Relaxed point defects in SrBa2Fe2TiO8 (P4/mmm)

Each is one defect in a periodic cell, named by the atoms that it adds and removes. Nearby atoms may have rearranged, and its site needn't be the most stable one. Unless it was free, the lattice is the bulk crystal's, which may come from another functional.

One interstitial O atom (Ba8Fe8O33Sr4Ti4, net moment 0.1 μB), relaxed in r2SCAN+U with the lattice free:
57
Lattice="-7.9303 0.0018 -0.0001 -0.0018 7.9265 -0.0001 11.898 -11.8923 -11.8566" pbc="T T T"
O 3.961 -3.961 -11.848
O 7.929 -9.917 -10.203
O 5.912 -7.927 -10.206
O 9.945 -7.928 -10.207
O 7.928 -5.938 -10.202
O 3.964 -9.797 -10.072
O 3.964 -6.055 -10.074
O 6.04 -3.964 -10.071
O 9.814 -3.965 -10.069
Fe 3.964 -3.965 -9.96
Fe 7.931 -7.928 -9.851
Fe 3.965 -7.927 -9.821
Fe 7.929 -3.964 -9.817
O 7.923 -7.92 -7.956
Ba 1.986 -5.953 -7.988
Ba 5.957 -5.955 -7.99
Ba 1.985 -1.985 -7.987
Ba 5.956 -1.986 -7.989
O 3.955 -7.918 -7.902
O 3.956 -3.956 -7.925
O 7.92 -3.954 -7.9
Ti 4.011 -4.007 -5.98
O -0.022 -5.913 -5.931
O 3.942 -5.911 -5.929
Ti 0.047 -4.006 -5.927
O 1.95 -3.942 -5.926
O 5.91 -3.943 -5.928
O 3.943 -1.951 -5.927
O -0.024 -1.946 -5.929
Ti 0.044 -0.041 -5.87
O 1.944 0.021 -5.93
Ti 4.011 -0.044 -5.927
O 5.915 0.021 -5.932
O -0.011 -3.953 -3.956
O 3.954 0.009 -3.958
Ba -1.978 -1.989 -3.865
Ba 1.99 -1.99 -3.863
O -0.01 0.008 -3.935
Ba -1.979 1.978 -3.867
Ba 1.989 1.978 -3.864
O -3.976 3.971 -3.906
Fe -3.967 0.001 -2.037
Fe -3.967 3.964 -2.005
Fe -0.003 3.964 -2.036
Fe -0.002 -0.001 -1.887
O -5.853 0.001 -1.784
O -2.084 0.001 -1.786
O -0.003 2.079 -1.783
O -0.004 5.85 -1.781
O -3.969 1.966 -1.654
O -5.966 3.965 -1.656
O -1.972 3.964 -1.655
O -3.97 5.963 -1.655
Sr -6.011 1.923 -0.002
Sr -1.926 1.922 -0.002
Sr -6.011 6.007 -0.002
Sr -1.928 6.007 -0.002
